Relaxed crystal structures

Cu3AuTe2 (I4132), relaxed in r2SCAN+rVV10:
{"group": "I4_132", "cell": {"a": 9.705}, "sites": [["Au", "8a", 0.125, 0.125, 0.125], ["Cu", "24f", 0.357, 0, 0.25], ["Te", "16e", 0.2783, 0.2783, 0.2783]]}

Na3CuTe2 (I4132), relaxed in r2SCAN+rVV10:
{"group": "I4_132", "cell": {"a": 11.231}, "sites": [["Cu", "8a", 0.125, 0.125, 0.125], ["Na", "24f", 0.3731, 0, 0.25], ["Te", "16e", 0.2506, 0.2506, 0.2506]]}

Cu10Al6TiTe16 (I-43m), relaxed in r2SCAN+rVV10:
{"group": "I-43m", "cell": {"a": 11.984}, "sites": [["Ti", "2a", 0, 0, 0], ["Cu", "12e", 0.2433, 0, 0], ["Cu", "8c", 0.2505, 0.2505, 0.2505], ["Al", "12d", 0.25, 0.5, 0], ["Te", "8c", 0.1266, 0.1266, 0.1266], ["Te", "24g", 0.3749, 0.3749, 0.1305]]}

KCuTe (P213), relaxed in PBEsol:
{"group": "P2_13", "cell": {"a": 6.993}, "sites": [["K", "4a", 0.1209, 0.1209, 0.1209], ["Cu", "4a", 0.3952, 0.3952, 0.3952], ["Te", "4a", 0.8248, 0.8248, 0.8248]]}

NaCuTe (P213), relaxed in r2SCAN+rVV10:
{"group": "P2_13", "cell": {"a": 6.77}, "sites": [["Na", "4a", 0.0773, 0.0773, 0.0773], ["Cu", "4a", 0.4051, 0.4051, 0.4051], ["Te", "4a", 0.798, 0.798, 0.798]]}

CsCuTe (P213), relaxed in r2SCAN+rVV10:
{"group": "P2_13", "cell": {"a": 7.268}, "sites": [["Cs", "4a", 0.1342, 0.1342, 0.1342], ["Cu", "4a", 0.3928, 0.3928, 0.3928], ["Te", "4a", 0.8394, 0.8394, 0.8394]]}

Cu8TiTe4I4 (F-43m), relaxed in PBEsol:
{"group": "F-43m", "cell": {"a": 11.879}, "sites": [["Ti", "4a", 0, 0, 0], ["Cu", "24f", 0.2398, 0, 0], ["Cu", "4c", 0.25, 0.25, 0.25], ["Cu", "4d", 0.75, 0.75, 0.75], ["Te", "16e", 0.1278, 0.1278, 0.1278], ["I", "16e", 0.6239, 0.6239, 0.6239]]}

LiCu3SiTe4 (P-43m), relaxed in PBEsol:
{"group": "P-43m", "cell": {"a": 5.946}, "sites": [["Li", "1a", 0, 0, 0], ["Cu", "3d", 0.5, 0, 0], ["Si", "1b", 0.5, 0.5, 0.5], ["Te", "4e", 0.2534, 0.2534, 0.2534]]}

Cu2ZnSiTe4 (I-42m), relaxed in PBEsol:
{"group": "I-42m", "cell": {"a": 5.94, "c": 11.773}, "sites": [["Zn", "2a", 0, 0, 0], ["Si", "2b", 0, 0, 0.5], ["Cu", "4d", 0, 0.5, 0.25], ["Te", "8i", 0.2572, 0.2572, 0.1309]]}
